Relaxed structures from a DFT study of interstitial H at the Σ3 (111)[1-10] symmetric tilt grain boundary in CsCl-type RuAl

They can include metastable forms and reference structures, such as a clean host or a free molecule. Learned potentials proposed many of the starting structures, and made any amorphous part.

A periodic cell (Al56HRu56), relaxed in r2SCAN with the first 20 atoms held:
113
Lattice="8.4373 0 0 4.2186 7.3069 0 0 0 24.9677" pbc="T T T"
Al 4.219 1.218 0
Al 8.437 1.218 0
Al 6.328 4.871 0
Al 10.547 4.871 0
Ru 2.109 0 1.16
Ru 6.328 0 1.16
Ru 4.219 3.653 1.16
Ru 8.437 3.653 1.16
Al 2.109 2.436 1.958
Al 6.328 2.436 1.958
Al 4.219 6.089 1.958
Al 8.437 6.089 1.958
Al 2.109 2.436 23.01
Al 6.328 2.436 23.01
Al 4.219 6.089 23.01
Al 8.437 6.089 23.01
Ru 2.109 0 23.808
Ru 6.328 0 23.808
Ru 4.219 3.653 23.808
Ru 8.437 3.653 23.808
Ru 4.218 1.216 2.613
Ru 8.437 1.216 2.613
Ru 6.328 4.87 2.613
Ru 10.546 4.87 2.613
Al 4.218 3.651 3.748
Al 8.437 3.651 3.746
Al 6.328 7.305 3.746
Al 10.546 7.304 3.746
Ru 2.109 2.433 4.486
Ru 6.328 2.433 4.485
Ru 4.218 6.087 4.485
Ru 8.437 6.087 4.486
Al 4.218 1.217 5.352
Al 8.437 1.216 5.352
Al 6.327 4.87 5.35
Al 10.547 4.869 5.352
Ru 2.108 0 6.234
Ru 4.219 3.653 6.237
Ru 8.437 3.651 6.234
Ru 10.546 7.306 6.232
Al 2.11 2.436 7.113
Al 6.328 2.435 7.112
Al 4.218 6.09 7.112
Al 8.438 6.09 7.113
Ru 4.22 1.217 7.975
Ru 8.438 1.219 7.978
Ru 6.329 4.873 7.971
Ru 10.546 4.874 7.974
Al 2.111 0.003 8.726
Al 6.328 0.001 8.723
Al 4.22 3.655 8.732
Al 8.44 3.656 8.726
Ru 2.114 2.438 9.838
Ru 6.338 2.424 9.836
Ru 4.213 6.104 9.836
Ru 8.441 6.092 9.851
Al 4.215 1.222 10.507
Al 8.44 1.218 10.523
Al 6.33 4.872 10.479
Al 10.549 4.866 10.507
Ru 4.217 3.652 11.295
Ru 8.432 3.652 11.32
Ru 6.325 7.302 11.321
Ru 10.534 7.299 11.316
Al 2.121 2.445 12.483
Al 6.334 2.398 12.483
H 5.373 4.32 12.482
Al 4.186 6.117 12.483
Al 8.421 6.08 12.485
Ru 8.43 3.651 13.647
Ru 6.323 7.302 13.648
Ru 4.215 3.653 13.676
Ru 10.532 7.3 13.651
Al 8.438 1.218 14.445
Al 4.214 1.221 14.461
Al 6.33 4.872 14.489
Al 10.546 4.867 14.461
Ru 2.113 2.438 15.129
Ru 6.336 2.425 15.132
Ru 4.212 6.103 15.131
Ru 8.439 6.092 15.118
Al 2.11 0.003 16.242
Al 6.327 0.001 16.244
Al 4.219 3.655 16.238
Al 8.439 3.656 16.242
Ru 4.219 1.217 16.993
Ru 8.436 1.219 16.989
Ru 6.328 4.873 16.998
Ru 10.544 4.874 16.993
Al 2.109 2.436 17.854
Al 6.327 2.435 17.856
Al 4.216 6.09 17.856
Al 8.437 6.09 17.855
Ru 2.107 0 18.734
Ru 4.218 3.653 18.731
Ru 8.436 3.651 18.734
Ru 10.545 7.306 18.736
Al 4.217 1.217 19.616
Al 8.436 1.216 19.615
Al 6.327 4.87 19.618
Al 10.546 4.869 19.616
Ru 2.108 2.433 20.482
Ru 6.327 2.433 20.483
Ru 4.218 6.087 20.483
Ru 8.436 6.087 20.482
Al 4.218 3.651 21.22
Al 8.436 3.651 21.221
Al 6.327 7.305 21.221
Al 10.546 7.305 21.222
Ru 4.218 1.217 22.355
Ru 8.437 1.217 22.355
Ru 6.328 4.871 22.355
Ru 10.546 4.87 22.355

A periodic cell (Al56HRu56), relaxed in r2SCAN with the first 20 atoms held:
113
Lattice="8.4373 0 0 4.2186 7.3069 0 0 0 24.9677" pbc="T T T"
Al 4.219 1.218 0
Al 8.437 1.218 0
Al 6.328 4.871 0
Al 10.547 4.871 0
Ru 2.109 0 1.16
Ru 6.328 0 1.16
Ru 4.219 3.653 1.16
Ru 8.437 3.653 1.16
Al 2.109 2.436 1.958
Al 6.328 2.436 1.958
Al 4.219 6.089 1.958
Al 8.437 6.089 1.958
Al 2.109 2.436 23.01
Al 6.328 2.436 23.01
Al 4.219 6.089 23.01
Al 8.437 6.089 23.01
Ru 2.109 0 23.808
Ru 6.328 0 23.808
Ru 4.219 3.653 23.808
Ru 8.437 3.653 23.808
Ru 4.22 1.216 2.609
Ru 8.437 1.217 2.608
Ru 6.329 4.871 2.612
Ru 10.546 4.873 2.609
Al 4.224 3.655 3.747
Al 6.328 -0.001 3.758
Al 8.437 3.654 3.752
Al 6.329 7.303 3.753
Ru 2.114 2.436 4.465
Ru 6.33 2.433 4.487
Ru 4.218 6.09 4.489
Ru 8.44 6.09 4.49
Al 6.334 4.875 5.349
Al 4.223 1.216 5.364
Al 8.44 1.219 5.355
Al 10.548 4.875 5.36
Ru 2.109 0.002 6.246
Ru 4.232 3.661 6.234
Ru 8.437 3.653 6.243
Ru 6.335 0.003 6.258
Al 2.141 2.473 7.005
Al 6.321 2.432 7.115
Al 4.219 6.087 7.12
Al 8.446 6.092 7.119
Ru 4.209 1.226 8.012
Ru 8.42 1.213 8.003
Ru 6.328 4.855 7.979
Ru 10.55 4.865 8.009
H 1.47 1.706 8.608
Al 4.227 3.662 8.727
Al 8.424 3.683 8.734
Al 6.361 7.219 8.741
Al 10.531 7.301 8.762
Ru 6.335 2.45 9.874
Ru 4.235 6.096 9.867
Ru 8.438 6.086 9.871
Ru 2.141 2.479 9.954
Al 4.242 1.207 10.547
Al 6.334 4.878 10.527
Al 10.553 4.914 10.549
Al 8.423 1.212 10.579
Ru 2.118 0.013 11.339
Ru 4.215 3.655 11.322
Ru 8.447 3.66 11.333
Ru 6.33 0.007 11.363
Al 2.106 2.437 12.549
Al 6.329 2.444 12.492
Al 4.221 6.096 12.487
Al 8.438 6.096 12.49
Ru 4.222 3.659 13.643
Ru 6.326 0.001 13.682
Ru 8.43 3.66 13.653
Ru 6.326 7.302 13.66
Al 6.323 4.87 14.449
Al 4.207 1.228 14.455
Al 8.443 1.226 14.456
Al 10.545 4.86 14.453
Ru 2.104 2.436 15.134
Ru 6.324 2.43 15.108
Ru 4.209 6.093 15.105
Ru 8.439 6.094 15.104
Al 2.106 0.001 16.245
Al 4.216 3.656 16.238
Al 8.434 3.656 16.242
Al 6.325 0.002 16.258
Ru 4.216 1.22 16.986
Ru 8.434 1.22 16.987
Ru 6.325 4.873 16.978
Ru 10.544 4.873 16.985
Al 2.107 2.437 17.858
Al 6.325 2.438 17.853
Al 4.217 6.09 17.852
Al 8.434 6.09 17.852
Ru 2.107 0 18.733
Ru 6.326 0 18.738
Ru 4.217 3.654 18.73
Ru 8.435 3.654 18.732
Al 4.216 1.218 19.613
Al 8.436 1.218 19.614
Al 6.326 4.87 19.61
Al 10.545 4.87 19.613
Ru 2.108 2.434 20.483
Ru 6.326 2.434 20.482
Ru 4.217 6.088 20.482
Ru 8.436 6.088 20.481
Al 4.218 3.652 21.219
Al 8.436 3.652 21.22
Al 6.327 7.305 21.22
Al 10.545 7.305 21.222
Ru 4.218 1.217 22.356
Ru 8.437 1.217 22.356
Ru 6.327 4.87 22.355
Ru 10.546 4.871 22.355

A periodic cell (Al56HRu56), relaxed in r2SCAN with the first 20 atoms held:
113
Lattice="8.4373 0 0 4.2186 7.3069 0 0 0 24.9677" pbc="T T T"
Al 4.219 1.218 0
Al 8.437 1.218 0
Al 6.328 4.871 0
Al 10.547 4.871 0
Ru 2.109 0 1.16
Ru 6.328 0 1.16
Ru 4.219 3.653 1.16
Ru 8.437 3.653 1.16
Al 2.109 2.436 1.958
Al 6.328 2.436 1.958
Al 4.219 6.089 1.958
Al 8.437 6.089 1.958
Al 2.109 2.436 23.01
Al 6.328 2.436 23.01
Al 4.219 6.089 23.01
Al 8.437 6.089 23.01
Ru 2.109 0 23.808
Ru 6.328 0 23.808
Ru 4.219 3.653 23.808
Ru 8.437 3.653 23.808
Ru 4.218 1.218 2.608
Ru 8.437 1.215 2.611
Ru 6.325 4.87 2.609
Ru 10.549 4.87 2.608
Al 8.437 3.647 3.747
Al 2.106 0 3.752
Al 4.219 3.652 3.758
Al 10.548 7.305 3.751
Ru 2.111 2.435 4.489
Ru 6.326 2.434 4.487
Ru 4.219 6.086 4.49
Ru 8.436 6.085 4.465
Al 8.438 1.211 5.348
Al 4.218 1.215 5.355
Al 6.324 4.868 5.364
Al 10.549 4.869 5.36
Ru 2.11 0.001 6.246
Ru 6.326 0.002 6.243
Ru 8.437 3.639 6.234
Ru 4.216 3.648 6.258
Al 8.452 6.046 7.005
Al 2.105 2.44 7.121
Al 6.325 2.447 7.115
Al 4.215 6.083 7.119
Ru 4.22 1.239 8.004
Ru 8.419 1.231 7.979
Ru 6.337 4.88 8.013
Ru 10.536 4.876 8.009
H 8.117 7.01 8.607
Al 2.012 0.022 8.741
Al 6.357 0.002 8.734
Al 8.437 3.648 8.727
Al 4.218 3.675 8.763
Ru 2.104 2.423 9.866
Ru 6.336 2.427 9.875
Ru 4.213 6.095 9.87
Ru 8.458 6.047 9.954
Al 8.439 1.212 10.526
Al 10.578 4.848 10.549
Al 6.305 4.861 10.547
Al 4.219 1.238 10.579
Ru 8.438 3.659 11.321
Ru 6.334 7.297 11.34
Ru 10.545 7.3 11.333
Ru 4.222 3.652 11.363
Al 2.11 2.438 12.487
Al 6.329 2.438 12.493
Al 4.219 6.093 12.489
Al 8.435 6.098 12.549
Ru 8.437 3.652 13.643
Ru 2.102 0.008 13.661
Ru 6.334 0.007 13.653
Ru 4.217 3.659 13.682
Al 8.434 1.227 14.449
Al 4.22 1.213 14.456
Al 6.339 4.88 14.455
Al 10.534 4.882 14.454
Ru 2.114 2.446 15.105
Ru 6.32 2.446 15.109
Ru 4.218 6.09 15.103
Ru 8.435 6.098 15.135
Al 2.107 0.008 16.245
Al 6.328 0.008 16.242
Al 8.436 3.66 16.238
Al 4.218 3.661 16.258
Ru 4.218 1.225 16.987
Ru 8.436 1.224 16.978
Ru 6.327 4.878 16.987
Ru 10.546 4.878 16.985
Al 2.107 2.441 17.852
Al 6.328 2.441 17.853
Al 4.218 6.095 17.852
Al 8.437 6.094 17.858
Ru 2.108 0.004 18.733
Ru 6.328 0.004 18.732
Ru 4.218 3.657 18.738
Ru 8.437 3.657 18.73
Al 4.218 1.219 19.614
Al 8.436 1.22 19.61
Al 6.328 4.874 19.614
Al 10.545 4.874 19.613
Ru 2.108 2.437 20.482
Ru 6.328 2.437 20.482
Ru 4.218 6.09 20.481
Ru 8.437 6.09 20.483
Al 2.108 0.001 21.22
Al 6.328 0.001 21.22
Al 4.218 3.654 21.222
Al 8.437 3.654 21.219
Ru 4.218 1.218 22.356
Ru 8.437 1.218 22.355
Ru 6.328 4.871 22.355
Ru 10.547 4.871 22.355

A periodic cell (Al56HRu56), relaxed in r2SCAN with the first 20 atoms held:
113
Lattice="8.4373 0 0 4.2186 7.3069 0 0 0 24.9677" pbc="T T T"
Al 4.219 1.218 0
Al 8.437 1.218 0
Al 6.328 4.871 0
Al 10.547 4.871 0
Ru 2.109 0 1.16
Ru 6.328 0 1.16
Ru 4.219 3.653 1.16
Ru 8.437 3.653 1.16
Al 2.109 2.436 1.958
Al 6.328 2.436 1.958
Al 4.219 6.089 1.958
Al 8.437 6.089 1.958
Al 2.109 2.436 23.01
Al 6.328 2.436 23.01
Al 4.219 6.089 23.01
Al 8.437 6.089 23.01
Ru 2.109 0 23.808
Ru 6.328 0 23.808
Ru 4.219 3.653 23.808
Ru 8.437 3.653 23.808
Ru 4.215 1.218 2.612
Ru 8.434 1.217 2.613
Ru 6.324 4.871 2.612
Ru 10.543 4.871 2.612
Al 2.101 0 3.747
Al 6.32 0 3.75
Al 4.21 3.653 3.746
Al 8.429 3.653 3.745
Ru 2.099 2.436 4.487
Ru 6.318 2.436 4.486
Ru 4.208 6.09 4.486
Ru 8.428 6.09 4.484
Al 4.207 1.219 5.355
Al 8.424 1.219 5.355
Al 6.316 4.874 5.351
Al 10.535 4.874 5.355
Ru 2.094 0.004 6.234
Ru 6.314 0.004 6.24
Ru 4.204 3.656 6.232
Ru 8.424 3.655 6.23
Al 2.093 2.441 7.117
Al 6.312 2.439 7.114
Al 4.201 6.094 7.114
Al 8.421 6.094 7.107
Ru 4.201 1.224 7.985
Ru 8.419 1.223 7.985
Ru 6.308 4.876 7.976
Ru 10.528 4.879 7.983
Al 2.09 0.005 8.721
Al 6.309 0.009 8.739
Al 4.196 3.66 8.715
Al 8.418 3.658 8.71
Ru 8.41 6.085 9.821
Ru 2.087 2.448 9.876
Ru 6.3 2.456 9.856
Ru 4.197 6.087 9.853
Al 4.203 1.21 10.512
Al 8.395 1.218 10.507
Al 6.308 4.89 10.511
Al 10.518 4.89 10.519
Ru 2.06 0.028 11.301
Ru 6.309 0 11.338
Ru 8.411 3.642 11.282
Ru 4.197 3.654 11.298
Al 8.347 6.22 12.374
Al 2.114 2.442 12.512
Al 6.308 2.417 12.479
Al 4.21 6.083 12.487
Ru 2.102 0.003 13.64
Ru 4.244 3.649 13.627
Ru 8.433 3.642 13.607
Ru 10.57 7.299 13.667
H 9.091 5.197 13.764
Al 4.225 1.224 14.44
Al 6.344 4.873 14.447
Al 8.454 1.227 14.451
Al 10.662 4.825 14.548
Ru 2.131 2.421 15.144
Ru 6.342 2.43 15.108
Ru 4.253 6.104 15.127
Ru 8.472 6.11 15.127
Al 2.128 0.002 16.24
Al 8.457 3.648 16.225
Al 4.243 3.651 16.235
Al 6.354 0.002 16.253
Ru 4.238 1.211 16.982
Ru 8.454 1.219 16.989
Ru 6.35 4.871 16.978
Ru 10.562 4.871 17.014
Al 2.127 2.43 17.858
Al 6.343 2.436 17.851
Al 4.24 6.089 17.856
Al 8.45 6.089 17.862
Ru 4.233 3.652 18.73
Ru 8.451 3.651 18.728
Ru 6.341 7.305 18.734
Ru 10.56 7.306 18.738
Al 4.23 1.216 19.612
Al 8.449 1.216 19.614
Al 6.34 4.868 19.61
Al 10.558 4.868 19.628
Ru 2.119 2.432 20.483
Ru 6.337 2.433 20.482
Ru 4.229 6.086 20.482
Ru 8.445 6.087 20.484
Al 4.227 3.65 21.219
Al 8.444 3.65 21.218
Al 6.335 7.304 21.221
Al 10.555 7.304 21.223
Ru 4.222 1.217 22.356
Ru 8.44 1.216 22.355
Ru 6.331 4.87 22.355
Ru 10.55 4.87 22.357

A periodic cell (Al56HRu56), relaxed in r2SCAN with the first 20 atoms held:
113
Lattice="8.4373 0 0 4.2186 7.3069 0 0 0 24.9677" pbc="T T T"
Al 4.219 1.218 0
Al 8.437 1.218 0
Al 6.328 4.871 0
Al 10.547 4.871 0
Ru 2.109 0 1.16
Ru 6.328 0 1.16
Ru 4.219 3.653 1.16
Ru 8.437 3.653 1.16
Al 2.109 2.436 1.958
Al 6.328 2.436 1.958
Al 4.219 6.089 1.958
Al 8.437 6.089 1.958
Al 2.109 2.436 23.01
Al 6.328 2.436 23.01
Al 4.219 6.089 23.01
Al 8.437 6.089 23.01
Ru 2.109 0 23.808
Ru 6.328 0 23.808
Ru 4.219 3.653 23.808
Ru 8.437 3.653 23.808
Ru 4.217 1.218 2.613
Ru 8.435 1.217 2.613
Ru 6.326 4.871 2.613
Ru 10.544 4.871 2.612
Al 6.324 -0.001 3.746
Al 4.215 3.653 3.748
Al 8.434 3.653 3.747
Al 6.324 7.306 3.745
Ru 2.104 2.435 4.485
Ru 6.324 2.435 4.486
Ru 4.214 6.089 4.485
Ru 8.432 6.089 4.486
Al 4.213 1.219 5.351
Al 8.432 1.219 5.353
Al 6.322 4.871 5.351
Al 10.541 4.872 5.35
Ru 2.103 0.002 6.231
Ru 6.323 0.003 6.234
Ru 4.212 3.656 6.236
Ru 8.431 3.654 6.234
Al 2.102 2.438 7.112
Al 6.32 2.439 7.113
Al 4.212 6.093 7.113
Al 8.43 6.093 7.113
Ru 4.209 1.22 7.973
Ru 8.429 1.222 7.978
Ru 6.321 4.877 7.974
Ru 10.537 4.877 7.971
Al 2.101 0.004 8.722
Al 6.318 0.007 8.726
Al 4.209 3.659 8.73
Al 8.427 3.659 8.727
Ru 2.091 2.428 9.836
Ru 6.314 2.443 9.837
Ru 4.216 6.107 9.837
Ru 8.424 6.097 9.849
Al 4.214 1.226 10.506
Al 8.426 1.223 10.523
Al 6.319 4.869 10.506
Al 10.534 4.876 10.48
Ru 4.212 3.657 11.291
Ru 8.435 3.655 11.322
Ru 6.332 7.303 11.315
Ru 10.542 7.306 11.321
Al 2.096 2.401 12.485
Al 6.308 2.45 12.483
H 3.056 4.324 12.487
Al 4.243 6.12 12.485
Al 8.446 6.084 12.482
Ru 8.436 3.655 13.649
Ru 6.335 7.302 13.649
Ru 10.543 7.306 13.648
Ru 4.214 3.656 13.673
Al 8.431 1.22 14.445
Al 4.215 1.226 14.46
Al 6.32 4.87 14.46
Al 10.54 4.875 14.49
Ru 2.094 2.427 15.133
Ru 6.32 2.441 15.128
Ru 4.219 6.106 15.133
Ru 8.43 6.094 15.116
Al 2.106 0.003 16.244
Al 6.322 0.005 16.242
Al 4.214 3.657 16.236
Al 8.431 3.658 16.243
Ru 4.214 1.219 16.992
Ru 8.433 1.221 16.99
Ru 6.325 4.876 16.992
Ru 10.542 4.875 16.998
Al 2.106 2.437 17.856
Al 6.324 2.438 17.854
Al 4.217 6.092 17.856
Al 8.434 6.092 17.855
Ru 2.108 0.001 18.735
Ru 6.327 0.002 18.734
Ru 4.216 3.655 18.73
Ru 8.435 3.653 18.734
Al 4.217 1.218 19.616
Al 8.435 1.218 19.615
Al 6.326 4.871 19.616
Al 10.545 4.871 19.618
Ru 2.108 2.434 20.483
Ru 6.327 2.435 20.482
Ru 4.217 6.088 20.483
Ru 8.436 6.088 20.482
Al 4.217 3.652 21.22
Al 8.436 3.652 21.221
Al 6.327 7.305 21.222
Al 10.545 7.306 21.221
Ru 4.218 1.217 22.354
Ru 8.437 1.217 22.355
Ru 6.328 4.871 22.354
Ru 10.546 4.871 22.355

A periodic cell (Al56HRu56), relaxed in r2SCAN with the first 20 atoms held:
113
Lattice="8.4373 0 0 4.2186 7.3069 0 0 0 24.9677" pbc="T T T"
Al 4.219 1.218 0
Al 8.437 1.218 0
Al 6.328 4.871 0
Al 10.547 4.871 0
Ru 2.109 0 1.16
Ru 6.328 0 1.16
Ru 4.219 3.653 1.16
Ru 8.437 3.653 1.16
Al 2.109 2.436 1.958
Al 6.328 2.436 1.958
Al 4.219 6.089 1.958
Al 8.437 6.089 1.958
Al 2.109 2.436 23.01
Al 6.328 2.436 23.01
Al 4.219 6.089 23.01
Al 8.437 6.089 23.01
Ru 2.109 0 23.808
Ru 6.328 0 23.808
Ru 4.219 3.653 23.808
Ru 8.437 3.653 23.808
Ru 4.22 1.217 2.612
Ru 8.438 1.216 2.613
Ru 6.328 4.872 2.613
Ru 10.549 4.872 2.613
Al 2.112 0 3.749
Al 4.222 3.652 3.745
Al 8.44 3.653 3.744
Al 6.332 0 3.75
Ru 2.112 2.435 4.486
Ru 6.333 2.434 4.487
Ru 4.222 6.09 4.488
Ru 8.442 6.09 4.485
Al 4.225 1.219 5.352
Al 8.443 1.217 5.364
Al 6.332 4.872 5.35
Al 10.55 4.872 5.355
Ru 2.116 0.003 6.238
Ru 6.336 0.003 6.242
Ru 4.225 3.654 6.229
Ru 8.44 3.654 6.23
Al 2.114 2.438 7.106
Al 6.335 2.435 7.118
Al 4.217 6.103 7.116
Al 8.445 6.095 7.107
Ru 4.226 1.217 7.98
Ru 8.448 1.23 8.007
Ru 6.311 4.886 7.972
Ru 10.556 4.87 7.981
Al 4.238 3.649 8.712
Al 8.39 3.746 8.691
Al 6.336 7.3 8.733
Al 10.561 7.302 8.74
Ru 2.19 2.409 9.808
Ru 6.333 2.415 9.84
Ru 8.448 6.096 9.828
Ru 4.233 6.049 9.864
H 9.018 2.752 10.051
Al 4.248 1.193 10.536
Al 6.368 4.851 10.527
Al 10.537 4.859 10.523
Al 8.417 1.127 10.589
Ru 4.231 3.653 11.306
Ru 6.329 7.293 11.331
Ru 10.543 7.281 11.343
Ru 8.445 3.639 11.403
Al 2.117 2.436 12.474
Al 6.334 2.438 12.465
Al 4.219 6.081 12.499
Al 8.426 6.067 12.462
Ru 4.216 3.648 13.631
Ru 2.11 0.001 13.652
Ru 8.422 3.66 13.736
Ru 10.529 7.306 13.663
Al 4.207 1.227 14.442
Al 8.431 1.201 14.455
Al 6.297 4.881 14.452
Al 10.56 4.874 14.452
Ru 2.09 2.441 15.104
Ru 6.327 2.438 15.096
Ru 4.207 6.095 15.123
Ru 8.431 6.086 15.091
Al 2.102 0.004 16.241
Al 6.32 0.005 16.247
Al 4.21 3.656 16.231
Al 8.43 3.657 16.28
Ru 4.211 1.221 16.973
Ru 8.431 1.22 16.987
Ru 6.32 4.875 16.982
Ru 10.541 4.875 16.984
Al 2.104 2.438 17.853
Al 6.32 2.438 17.851
Al 4.213 6.091 17.855
Al 8.431 6.093 17.851
Ru 2.104 0.002 18.73
Ru 6.322 0.002 18.732
Ru 4.213 3.654 18.727
Ru 8.431 3.655 18.744
Al 4.214 1.219 19.608
Al 8.433 1.216 19.615
Al 6.321 4.872 19.612
Al 10.544 4.872 19.613
Ru 2.106 2.435 20.482
Ru 6.324 2.435 20.481
Ru 4.215 6.088 20.483
Ru 8.433 6.089 20.481
Al 4.215 3.652 21.218
Al 8.434 3.652 21.226
Al 6.325 7.306 21.219
Al 10.543 7.306 21.22
Ru 4.217 1.217 22.356
Ru 8.436 1.216 22.355
Ru 6.326 4.871 22.355
Ru 10.546 4.871 22.355

A periodic cell (Al56HRu56), relaxed in r2SCAN with the first 20 atoms held:
113
Lattice="8.4373 0 0 4.2186 7.3069 0 0 0 24.9677" pbc="T T T"
Al 4.219 1.218 0
Al 8.437 1.218 0
Al 6.328 4.871 0
Al 10.547 4.871 0
Ru 2.109 0 1.16
Ru 6.328 0 1.16
Ru 4.219 3.653 1.16
Ru 8.437 3.653 1.16
Al 2.109 2.436 1.958
Al 6.328 2.436 1.958
Al 4.219 6.089 1.958
Al 8.437 6.089 1.958
Al 2.109 2.436 23.01
Al 6.328 2.436 23.01
Al 4.219 6.089 23.01
Al 8.437 6.089 23.01
Ru 2.109 0 23.808
Ru 6.328 0 23.808
Ru 4.219 3.653 23.808
Ru 8.437 3.653 23.808
Ru 4.219 1.217 2.608
Ru 8.435 1.216 2.609
Ru 6.326 4.871 2.611
Ru 10.546 4.874 2.609
Al 8.431 3.656 3.747
Al 6.326 0 3.759
Al 4.219 3.655 3.752
Al 6.326 7.305 3.751
Ru 2.105 2.439 4.464
Ru 6.325 2.434 4.489
Ru 4.215 6.09 4.49
Ru 8.436 6.091 4.486
Al 6.32 4.875 5.349
Al 4.215 1.221 5.355
Al 8.431 1.218 5.361
Al 10.544 4.877 5.364
Ru 2.108 0.003 6.243
Ru 4.216 3.655 6.246
Ru 8.422 3.664 6.234
Ru 6.321 0.008 6.259
Al 2.061 2.449 7.006
Al 6.329 2.441 7.121
Al 4.211 6.099 7.119
Al 8.443 6.09 7.115
Ru 4.232 1.21 8.004
Ru 8.442 1.23 8.009
Ru 6.342 4.885 7.979
Ru 10.544 4.865 8.012
H 3.062 2.252 8.61
Al 4.279 3.731 8.74
Al 8.426 3.663 8.728
Al 6.31 7.287 8.734
Al 10.56 7.303 8.764
Ru 6.313 2.452 9.867
Ru 4.221 6.096 9.871
Ru 8.42 6.093 9.874
Ru 2.056 2.447 9.954
Al 8.396 1.206 10.55
Al 6.318 4.877 10.526
Al 10.543 4.903 10.547
Al 4.23 1.212 10.579
Ru 2.097 0.009 11.332
Ru 4.201 3.659 11.339
Ru 8.437 3.653 11.322
Ru 6.319 0.003 11.363
Al 2.11 2.441 12.549
Al 6.321 2.443 12.487
Al 4.212 6.095 12.49
Al 8.43 6.094 12.492
Ru 8.429 3.658 13.644
Ru 6.325 0.003 13.683
Ru 4.222 3.66 13.66
Ru 6.323 7.302 13.653
Al 6.33 4.873 14.448
Al 4.206 1.224 14.456
Al 8.446 1.227 14.454
Al 10.542 4.862 14.455
Ru 2.111 2.437 15.136
Ru 6.327 2.431 15.105
Ru 4.212 6.094 15.104
Ru 8.443 6.095 15.109
Al 2.109 0.002 16.242
Al 4.219 3.657 16.245
Al 8.436 3.657 16.238
Al 6.328 0.003 16.259
Ru 4.218 1.22 16.987
Ru 8.437 1.221 16.986
Ru 6.327 4.874 16.977
Ru 10.546 4.874 16.987
Al 2.108 2.438 17.858
Al 6.328 2.438 17.852
Al 4.219 6.091 17.853
Al 8.436 6.09 17.853
Ru 2.108 0 18.732
Ru 6.327 0.001 18.738
Ru 4.218 3.655 18.733
Ru 8.436 3.655 18.731
Al 4.217 1.218 19.614
Al 8.437 1.218 19.613
Al 6.327 4.871 19.61
Al 10.546 4.87 19.614
Ru 2.109 2.435 20.483
Ru 6.327 2.435 20.481
Ru 4.218 6.088 20.481
Ru 8.436 6.088 20.482
Al 4.218 3.652 21.22
Al 8.436 3.652 21.22
Al 6.327 7.305 21.22
Al 10.546 7.306 21.222
Ru 4.219 1.217 22.356
Ru 8.437 1.217 22.355
Ru 6.328 4.871 22.355
Ru 10.546 4.871 22.355

A periodic cell (Al56HRu56), relaxed in r2SCAN with the first 20 atoms held:
113
Lattice="8.4373 0 0 4.2186 7.3069 0 0 0 24.9677" pbc="T T T"
Al 4.219 1.218 0
Al 8.437 1.218 0
Al 6.328 4.871 0
Al 10.547 4.871 0
Ru 2.109 0 1.16
Ru 6.328 0 1.16
Ru 4.219 3.653 1.16
Ru 8.437 3.653 1.16
Al 2.109 2.436 1.958
Al 6.328 2.436 1.958
Al 4.219 6.089 1.958
Al 8.437 6.089 1.958
Al 2.109 2.436 23.01
Al 6.328 2.436 23.01
Al 4.219 6.089 23.01
Al 8.437 6.089 23.01
Ru 2.109 0 23.808
Ru 6.328 0 23.808
Ru 4.219 3.653 23.808
Ru 8.437 3.653 23.808
Ru 4.219 1.216 2.612
Ru 8.438 1.216 2.612
Ru 6.328 4.87 2.612
Ru 10.547 4.87 2.612
Al 4.22 3.65 3.748
Al 8.438 3.651 3.746
Al 6.329 7.305 3.748
Al 10.547 7.304 3.749
Ru 2.111 2.433 4.487
Ru 6.329 2.433 4.486
Ru 4.22 6.087 4.485
Ru 8.439 6.087 4.486
Al 4.22 1.215 5.358
Al 8.439 1.215 5.355
Al 6.329 4.87 5.354
Al 10.549 4.87 5.354
Ru 4.22 3.651 6.235
Ru 8.439 3.652 6.23
Ru 6.33 7.306 6.236
Ru 10.548 7.306 6.237
Al 2.112 2.434 7.115
Al 6.33 2.434 7.116
Al 4.221 6.089 7.11
Al 8.44 6.09 7.115
Ru 4.221 1.218 7.99
Ru 8.44 1.218 7.983
Ru 6.331 4.871 7.981
Ru 10.549 4.871 7.981
Al 2.113 0 8.726
Al 6.33 0 8.73
Al 4.221 3.653 8.723
Al 8.44 3.653 8.709
Ru 4.223 6.086 9.833
Ru 2.107 2.438 9.864
Ru 6.337 2.437 9.863
Ru 8.441 6.081 9.86
Al 4.223 1.214 10.519
Al 8.438 1.204 10.514
Al 6.322 4.877 10.512
Al 10.558 4.879 10.513
Ru 2.117 0.004 11.315
Ru 6.324 0.003 11.324
Ru 4.22 3.645 11.308
Ru 8.439 3.652 11.286
Al 4.221 6.088 12.419
Al 2.108 2.44 12.478
Al 6.325 2.44 12.481
Al 8.436 6.094 12.476
Ru 2.099 0.004 13.635
Ru 6.331 0 13.646
Ru 4.21 3.665 13.629
Ru 8.434 3.658 13.605
Al 4.213 1.223 14.441
Al 8.431 1.258 14.418
Al 6.342 4.863 14.389
Al 10.522 4.858 14.42
Ru 4.187 6.13 15.014
Ru 2.108 2.43 15.097
Ru 6.311 2.44 15.101
Ru 8.43 6.102 15.094
Al 2.122 0.028 16.234
Al 6.32 0.006 16.24
Al 4.186 3.564 16.228
Al 8.452 3.645 16.205
H 4.858 5.358 16.358
Ru 4.218 1.2 16.989
Ru 8.433 1.21 16.959
Ru 6.345 4.864 16.965
Ru 10.556 4.878 16.955
Al 2.1 2.437 17.849
Al 6.328 2.432 17.848
Al 8.444 6.084 17.853
Al 4.186 6.125 17.962
Ru 6.314 0.007 18.734
Ru 4.219 3.654 18.722
Ru 8.43 3.655 18.71
Ru 6.328 7.305 18.725
Al 4.212 1.221 19.619
Al 8.436 1.221 19.608
Al 6.325 4.871 19.613
Al 10.542 4.869 19.604
Ru 2.107 2.436 20.478
Ru 6.328 2.436 20.479
Ru 4.214 6.088 20.503
Ru 8.435 6.086 20.482
Al 2.109 0 21.216
Al 6.323 0.001 21.221
Al 4.218 3.649 21.215
Al 8.437 3.652 21.21
Ru 4.218 1.218 22.357
Ru 8.437 1.219 22.359
Ru 6.328 4.87 22.359
Ru 10.545 4.869 22.359
